Relaxed structures: Fd-3m C(110) on F-43m TmNiSb(110)

3 cells of C(110) on 1 of TmNiSb(110), with [1-1-2] along [1-10]; the film is strained by +1.1% and +1.1% in the plane and −0.1% along its normal. The learned potential PET-MAD placed the film on the substrate, for up to three pairs of terminations. DFT then relaxed up to 6 Å on each side of the interface, with the rest of the substrate held and the rest of the film rigid, and the same atoms of each slab alone.

The interface (C66H6Ni10Sb10Tm10), relaxed in r2SCAN+rVV10:
102
Lattice="4.4076 0 0 0 6.2332 0 0 0 50.4" pbc="T T F"
Sb 2.203 0.06 7.383
Tm 2.201 3.171 7.437
Ni 4.404 1.489 7.636
Tm 0 0.003 9.714
Sb 4.405 3.13 9.69
Ni 2.203 4.648 9.709
Sb 2.204 0 11.958
Ni 0 1.558 11.958
Tm 2.204 3.117 11.958
Tm 0 0 14.162
Sb 0 3.117 14.162
Ni 2.204 4.675 14.162
Sb 2.204 0 16.365
Ni 0 1.558 16.365
Tm 2.204 3.117 16.365
Tm 0 0 18.569
Sb 0 3.117 18.569
Ni 2.204 4.675 18.569
Sb 2.204 0 20.773
Ni 0 1.558 20.773
Tm 2.204 3.117 20.773
Sb 4.404 3.1 22.998
Ni 2.19 4.643 22.975
Tm 4.386 6.213 22.966
Sb 2.137 0.014 25.151
Ni 4.375 1.52 25.166
Tm 2.221 3.153 25.224
Sb 0.076 2.851 27.322
Tm 4.178 6.019 27.499
Ni 2.204 4.061 28.047
C 2.366 0.916 29.331
C 0.999 0.328 29.4
C 3.836 4.47 29.424
C 0.934 5.022 29.381
C 2.465 2.38 29.471
C 3.839 2.96 29.463
C 3.16 0.348 30.612
C 0.208 0.854 30.613
C 0.23 2.401 30.631
C 1.659 2.948 30.637
C 1.661 4.495 30.645
C 3.12 5.032 30.637
C 0.941 0.342 31.894
C 2.408 0.866 31.883
C 2.41 2.413 31.9
C 3.872 2.939 31.893
C 3.87 4.505 31.9
C 0.93 5.022 31.9
C 3.14 0.343 33.151
C 0.202 0.862 33.151
C 0.202 2.421 33.151
C 1.671 2.94 33.151
C 1.671 4.498 33.151
C 3.14 5.018 33.151
C 0.936 0.343 34.409
C 2.405 0.862 34.409
C 2.405 2.421 34.409
C 3.875 2.94 34.409
C 3.875 4.498 34.409
C 0.936 5.018 34.409
C 3.14 0.343 35.666
C 0.202 0.862 35.666
C 0.202 2.421 35.666
C 1.671 2.94 35.666
C 1.671 4.498 35.666
C 3.14 5.018 35.666
C 0.936 0.343 36.924
C 2.405 0.862 36.924
C 2.405 2.421 36.924
C 3.875 2.94 36.924
C 3.875 4.498 36.924
C 0.936 5.018 36.924
C 3.14 0.343 38.182
C 0.202 0.862 38.182
C 0.202 2.421 38.182
C 1.671 2.94 38.182
C 1.671 4.498 38.182
C 3.14 5.018 38.182
C 0.936 0.343 39.433
C 2.406 0.862 39.434
C 2.405 2.421 39.433
C 3.875 2.94 39.434
C 3.874 4.498 39.433
C 0.937 5.018 39.434
C 3.144 0.341 40.688
C 0.199 0.865 40.688
C 0.205 2.418 40.688
C 1.668 2.942 40.688
C 1.674 4.496 40.688
C 3.138 5.02 40.688
C 0.955 0.33 41.91
C 2.389 0.875 41.911
C 2.424 2.408 41.91
C 3.858 2.953 41.911
C 3.893 4.486 41.91
C 0.919 5.03 41.911
H 2.876 0.53 42.826
H 0.469 0.676 42.826
H 4.345 2.608 42.826
H 1.938 2.753 42.826
H 1.407 4.686 42.826
H 3.407 4.831 42.826

The strained slab of Fd-3m C(110) alone (C66H6), relaxed in r2SCAN+rVV10:
72
Lattice="4.4076 0 0 0 6.2332 0 0 0 26.88" pbc="T T F"
C 0.921 0.218 6.809
C 2.207 0.867 6.809
C 2.39 2.295 6.809
C 3.675 2.946 6.811
C 3.86 4.374 6.812
C 0.737 5.023 6.811
C 1.533 2.9 7.849
C 3.062 0.263 7.852
C 0.065 0.824 7.85
C 0.122 2.341 7.853
C 1.594 4.417 7.851
C 3.004 4.979 7.854
C 0.827 0.284 9.148
C 2.291 0.805 9.145
C 2.295 2.36 9.147
C 3.759 2.883 9.146
C 0.826 4.963 9.144
C 3.77 4.438 9.15
C 3.029 0.288 10.398
C 0.09 0.808 10.398
C 0.09 2.366 10.398
C 1.56 2.885 10.398
C 1.56 4.444 10.398
C 3.029 4.963 10.398
C 0.825 0.288 11.656
C 2.294 0.808 11.656
C 2.294 2.366 11.656
C 3.764 2.885 11.656
C 3.764 4.444 11.656
C 0.825 4.963 11.656
C 3.029 0.288 12.913
C 0.09 0.808 12.913
C 0.09 2.366 12.913
C 1.56 2.885 12.913
C 1.56 4.444 12.913
C 3.029 4.963 12.913
C 0.825 0.288 14.171
C 2.294 0.808 14.171
C 2.294 2.366 14.171
C 3.764 2.885 14.171
C 3.764 4.444 14.171
C 0.825 4.963 14.171
C 3.029 0.288 15.429
C 0.09 0.808 15.429
C 0.09 2.366 15.429
C 1.56 2.885 15.429
C 1.56 4.444 15.429
C 3.029 4.963 15.429
C 0.825 0.288 16.68
C 2.295 0.808 16.681
C 2.294 2.366 16.68
C 3.764 2.885 16.681
C 3.763 4.444 16.68
C 0.826 4.963 16.681
C 3.032 0.286 17.935
C 0.088 0.81 17.935
C 0.094 2.364 17.935
C 1.557 2.888 17.935
C 1.563 4.441 17.935
C 3.026 4.965 17.935
C 0.844 0.276 19.157
C 2.278 0.82 19.158
C 2.313 2.354 19.157
C 3.747 2.898 19.158
C 3.782 4.431 19.157
C 0.808 4.976 19.158
H 2.765 0.476 20.073
H 0.358 0.621 20.073
H 4.234 2.554 20.073
H 1.827 2.699 20.073
H 1.296 4.631 20.073
H 3.296 4.777 20.073
